Relaxed surfaces of HfTi2Mo3C6 (P6322)

Miller indices refer to the conventional cell with roughly a = 5.3 Å, c = 10.4 Å. A slab's termination, or an adsorbate's site, needn't be the most stable one. Unless it was free, the lattice is the bulk crystal's, which may come from another functional.

A (11-20) slab (48 C, 8 Hf, 24 Mo and 16 Ti atoms), relaxed in r2SCAN:
96
Lattice="9.1575 0 0 0 10.3774 0 0 0 26.4646" pbc="T T F"
Mo 0 5.189 7.751
Mo 3.029 5.22 7.75
Mo 6.128 5.158 7.75
C 1.479 3.879 8.395
C 4.625 3.879 8.364
C 7.633 3.866 8.415
C 1.525 6.511 8.415
C 4.532 6.498 8.364
C 7.678 6.499 8.395
Hf 3.054 2.586 9.266
Ti 6.13 2.636 9.35
Ti 3.027 7.741 9.35
Hf 6.103 7.792 9.266
Ti 9.136 2.641 9.357
Ti 0.021 7.736 9.357
C 1.483 1.295 10.122
C 4.622 1.296 10.126
C 7.631 1.309 10.063
C 1.526 9.068 10.063
C 4.535 9.081 10.126
C 7.674 9.082 10.122
Mo 1.545 5.18 10.197
Mo 4.579 5.189 10.195
Mo 7.612 5.197 10.197
Mo 0 0 10.949
Mo 6.112 0.009 10.953
C 0.038 3.899 11.025
C 3.058 3.864 11.046
C 6.063 3.894 11.026
C 3.095 6.484 11.026
C 6.099 6.514 11.046
C 9.12 6.478 11.025
Mo 3.045 10.369 10.953
Ti 1.529 2.561 11.918
Ti 4.576 2.563 11.912
Hf 7.633 2.587 11.941
Hf 1.524 7.79 11.941
Ti 4.581 7.815 11.912
Ti 7.628 7.816 11.918
C 3.049 1.278 12.722
C 6.108 9.099 12.722
C 0.041 1.282 12.79
C 6.068 1.294 12.793
Mo 0 5.189 12.822
Mo 3.048 5.183 12.815
Mo 6.11 5.194 12.815
C 3.09 9.084 12.793
C 9.116 9.095 12.79
Mo 4.579 0 13.642
Mo 7.627 0.006 13.65
Mo 1.531 10.372 13.65
C 1.489 3.895 13.671
C 4.62 3.906 13.674
C 7.628 3.91 13.743
C 1.53 6.467 13.743
C 4.537 6.471 13.674
C 7.669 6.482 13.671
Hf 3.055 2.602 14.523
Ti 6.108 2.628 14.547
Ti 3.049 7.75 14.547
Hf 6.103 7.776 14.523
Ti 9.155 2.626 14.553
Ti 0.003 7.751 14.553
C 1.484 1.295 15.438
C 4.616 1.289 15.44
C 7.637 1.325 15.419
C 1.521 9.052 15.419
C 4.541 9.088 15.44
C 7.673 9.082 15.438
Mo 1.534 5.18 15.511
Mo 4.579 5.189 15.516
Mo 7.624 5.197 15.511
Mo 0 0 16.269
Mo 6.124 0.008 16.267
C 0.043 3.893 16.338
C 6.062 3.894 16.342
C 3.095 6.484 16.342
C 9.114 6.485 16.338
Mo 3.034 10.369 16.267
C 3.053 3.88 16.402
C 6.105 6.498 16.402
Ti 4.557 2.547 17.108
Ti 1.552 2.552 17.115
Ti 4.6 7.83 17.108
Ti 7.606 7.825 17.115
Hf 7.633 2.603 17.198
Hf 1.524 7.775 17.198
C 3.054 1.322 18.05
C 6.104 9.055 18.05
C 0.046 1.309 18.101
C 6.058 1.31 18.069
C 3.099 9.068 18.069
C 9.111 9.068 18.101
Mo 1.55 0.031 18.714
Mo 4.579 0 18.713
Mo 7.608 10.346 18.714

A (11-22) slab (60 C, 10 Hf, 30 Mo and 20 Ti atoms), relaxed in r2SCAN:
120
Lattice="9.1575 0 0 0 11.6466 0 0 0 27.2159" pbc="T T F"
C 4.38 5.944 7.636
C 7.825 5.94 7.634
C 6.103 9.499 8.217
C 0.019 2.694 8.612
C 6.051 2.684 8.604
Mo 4.567 4.331 8.617
Mo 7.629 4.329 8.608
Hf 6.104 7.136 8.602
C 6.134 10.905 8.607
C 3.063 2.669 8.653
Mo 1.536 4.089 8.694
Hf 7.609 1.149 8.824
Ti 4.535 1.254 8.911
Ti 3.11 6.874 8.95
Ti 9.103 6.864 8.947
Ti 1.529 1.133 8.986
C 3.023 11.195 9.044
C 0.071 11.184 9.1
Mo 4.455 9.736 9.439
Mo 7.779 9.727 9.432
Mo 1.532 9.771 9.486
C 3.099 5.006 9.921
C 6.102 5.011 9.91
C 9.11 4.996 9.909
C 1.529 7.724 10.154
C 4.548 7.691 10.189
C 7.668 7.678 10.19
Mo 3.048 3.021 10.889
Mo 6.109 2.993 10.876
Mo 9.148 3.012 10.875
C 7.615 1.447 11.016
C 1.485 1.49 11.034
C 4.623 1.487 11.011
Ti 4.616 5.761 11.227
Ti 7.592 5.753 11.222
Hf 1.524 5.755 11.265
Hf 3.067 11.611 11.299
Ti 6.106 11.567 11.309
Ti 9.132 11.628 11.282
C 7.642 10.034 11.414
C 1.49 10.014 11.481
C 4.613 10.01 11.469
Mo 3.06 8.439 11.632
Mo 6.111 8.429 11.63
Mo 9.154 8.43 11.64
C 4.543 3.779 12.222
C 7.665 3.773 12.219
C 1.522 3.758 12.285
C 6.109 6.532 12.594
C 3.097 6.494 12.653
C 9.112 6.494 12.656
Mo 1.529 1.821 13.216
Mo 4.585 1.825 13.211
Mo 7.624 1.82 13.202
C 0.034 0.291 13.407
C 6.073 0.284 13.379
C 3.054 0.259 13.471
Ti 3.063 4.535 13.608
Hf 6.105 4.535 13.608
Ti 9.148 4.535 13.608
Ti 1.521 10.358 13.608
Ti 4.568 10.358 13.608
Hf 7.642 10.358 13.608
C 3.054 8.811 13.745
C 0.034 8.779 13.809
C 6.073 8.785 13.837
Mo 1.529 7.248 14
Mo 4.585 7.244 14.005
Mo 7.624 7.25 14.014
C 6.109 2.537 14.622
C 3.097 2.576 14.563
C 9.112 2.576 14.56
C 1.522 5.312 14.931
C 4.543 5.29 14.994
C 7.665 5.297 14.997
Mo 3.06 0.631 15.584
Mo 6.111 0.641 15.586
Mo 9.154 0.639 15.576
C 1.49 10.702 15.735
C 4.613 10.706 15.747
C 7.642 10.682 15.802
Hf 3.067 9.105 15.917
Ti 6.106 9.149 15.907
Ti 9.132 9.088 15.934
Hf 1.524 3.314 15.95
Ti 4.616 3.308 15.989
Ti 7.592 3.317 15.994
C 1.485 7.579 16.182
C 4.623 7.582 16.205
C 7.615 7.622 16.199
Mo 3.048 6.049 16.327
Mo 6.109 6.077 16.34
Mo 9.148 6.058 16.341
C 4.548 1.379 17.027
C 7.668 1.391 17.026
C 1.529 1.346 17.062
C 3.099 4.063 17.295
C 6.102 4.058 17.306
C 9.11 4.074 17.307
Mo 1.532 10.945 17.73
Mo 4.455 10.98 17.777
Mo 7.779 10.989 17.784
C 0.071 9.533 18.116
Ti 1.529 7.936 18.23
C 3.023 9.521 18.172
Ti 3.11 2.196 18.266
Ti 9.103 2.206 18.269
Ti 4.535 7.815 18.305
Hf 7.609 7.921 18.392
Mo 1.536 4.98 18.522
Hf 6.104 1.933 18.614
Mo 4.567 4.739 18.599
Mo 7.629 4.741 18.608
C 0.019 6.375 18.604
C 3.063 6.4 18.563
C 6.051 6.386 18.612
C 6.134 9.811 18.609
C 6.103 11.217 18.999
C 4.38 3.125 19.58
C 7.825 3.129 19.582

A (11-21) slab (48 C, 8 Hf, 24 Mo and 16 Ti atoms), relaxed in r2SCAN with the first 44 atoms held:
96
Lattice="9.1575 0 0 4.5787 10.7088 0 0 0 26.2348" pbc="T T F"
C 4.542 7.28 11.049
C 7.667 7.28 11.05
Ti 1.526 0.556 11.134
Ti 4.579 0.556 11.134
Hf 7.631 0.556 11.134
C 3.089 4.541 11.218
C 9.121 4.541 11.218
C 6.105 4.526 11.279
C 7.631 9.792 11.624
C 4.615 9.777 11.685
C 10.648 9.776 11.686
Mo 6.109 8.317 12.199
Mo 9.157 8.315 12.205
Mo 12.206 8.317 12.199
Ti 4.579 5.584 12.414
Ti 7.631 5.584 12.414
Hf 10.684 5.584 12.414
Mo 3.048 2.852 12.63
Mo 6.109 2.852 12.63
Mo 9.157 2.854 12.623
C 1.49 1.392 13.143
C 4.615 1.392 13.144
C 7.631 1.377 13.205
C 3.089 6.628 13.611
C 6.105 6.643 13.55
C 9.121 6.628 13.611
Ti 4.579 10.613 13.695
Hf 7.631 10.613 13.695
Ti 10.684 10.613 13.695
C 4.542 3.889 13.78
C 7.667 3.889 13.779
C 10.684 3.873 13.84
C 6.069 9.124 14.247
C 9.194 9.124 14.247
C 12.21 9.139 14.186
Mo 4.579 7.662 14.767
Mo 7.627 7.664 14.76
Mo 10.688 7.664 14.76
Ti 3.052 4.932 14.976
Hf 6.105 4.932 14.976
Ti 9.157 4.932 14.976
Mo 1.53 2.2 15.192
Mo 4.579 2.201 15.185
Mo 7.627 2.2 15.192
Mo 6.114 4.02 7.734
Mo 9.16 4.048 7.731
Mo 3.035 4.053 7.735
C 1.478 2.599 8.022
C 4.596 2.601 7.967
C 7.649 2.586 8.021
Hf 3.04 1.117 8.529
Ti 9.113 1.213 8.606
C 4.544 5.18 8.633
Ti 6.108 1.193 8.655
C 7.666 5.177 8.66
C 10.682 5.179 8.685
C 6.099 8.584 8.682
C 6.112 10.052 8.718
C 12.178 10.38 9.049
C 9.239 10.375 9.119
Hf 6.104 6.437 9.653
Ti 3.042 6.148 9.838
Ti 9.169 6.147 9.845
Mo 4.433 9.03 9.782
Mo 7.788 9.03 9.777
Mo 10.691 9.057 9.805
Mo 1.547 3.456 10.076
Mo 4.58 3.482 10.085
Mo 7.609 3.492 10.089
C 3.057 1.976 10.578
C 6.061 2.03 10.573
C 9.191 2.021 10.558
C 10.685 7.263 10.924
C 6.069 0.728 15.693
C 9.191 0.732 15.705
C 3.05 0.713 15.784
C 4.545 5.969 16.117
C 7.668 5.968 16.106
C 10.684 5.95 16.121
Ti 9.154 9.891 16.201
Ti 6.128 9.952 16.173
Hf 12.2 9.932 16.266
C 3.073 3.271 16.401
C 9.136 3.271 16.402
C 6.103 3.222 16.455
C 7.63 8.498 16.825
C 4.626 8.472 16.86
C 10.635 8.51 16.88
Mo 6.125 7.115 17.142
Mo 3.066 6.929 17.231
Mo 9.136 6.95 17.22
Ti 4.513 4.309 17.379
Ti 7.693 4.313 17.379
Hf 10.677 4.394 17.644
C 3.28 5.541 18.518
C 8.913 5.549 18.511

A (10-12) slab (36 C, 6 Hf, 18 Mo and 12 Ti atoms), relaxed in r2SCAN:
72
Lattice="5.2871 0 0 0 13.8401 0 0 0 25.2995" pbc="T T F"
Ti 5.052 5.845 7.64
C 4.298 3.967 7.795
C 3.618 10.508 7.792
C 4.438 0.111 8.327
Mo 3.65 2.027 8.306
C 3.479 6.814 8.287
Mo 4.417 8.9 8.281
Hf 5.211 11.876 8.577
Ti 2.684 4.836 8.79
C 1.877 2.715 8.919
C 0.845 9.673 8.923
Mo 0.902 0.872 9.348
Mo 1.745 7.769 9.276
C 0.882 5.839 9.402
C 1.763 12.747 9.452
Ti 2.616 10.793 9.665
Hf 0.078 3.808 9.776
C 3.558 8.796 10.066
C 4.415 1.836 10.17
Mo 3.497 13.693 10.342
Mo 4.412 6.768 10.363
C 4.381 11.73 10.598
C 3.501 4.799 10.667
Ti 2.693 2.802 11.005
Ti 5.283 9.801 10.956
C 1.744 0.838 11.227
C 0.853 7.746 11.206
Mo 1.742 5.762 11.491
Mo 0.879 12.674 11.499
C 1.745 10.753 11.744
C 0.905 3.763 11.837
Ti 0.021 1.777 12.09
Hf 2.641 8.754 12.052
C 3.546 6.711 12.361
C 4.44 13.629 12.363
Mo 4.413 4.751 12.65
Mo 3.517 11.671 12.65
C 3.546 2.792 12.938
C 4.44 9.714 12.937
Hf 2.641 0.749 13.247
Ti 0.021 7.726 13.209
C 0.905 5.74 13.463
C 1.745 12.59 13.555
Mo 1.742 3.741 13.808
Mo 0.879 10.669 13.801
C 0.853 1.756 14.093
C 1.744 8.665 14.072
Ti 2.693 6.7 14.294
Ti 5.283 13.542 14.344
C 3.501 4.704 14.632
C 4.381 11.613 14.701
Mo 4.412 2.735 14.936
Mo 3.497 9.65 14.957
C 4.415 7.667 15.129
C 3.558 0.707 15.233
Hf 0.078 5.695 15.524
Ti 2.616 12.55 15.634
C 1.763 10.596 15.847
C 0.882 3.664 15.898
Mo 1.745 1.734 16.023
Mo 0.902 8.631 15.952
C 1.877 6.788 16.38
C 0.845 13.67 16.376
Ti 2.684 4.667 16.51
Hf 5.211 11.467 16.722
Mo 4.417 0.603 17.018
C 3.479 2.688 17.012
Mo 3.65 7.476 16.993
C 4.438 9.392 16.972
C 4.298 5.536 17.505
C 3.618 12.835 17.507
Ti 5.052 3.658 17.659
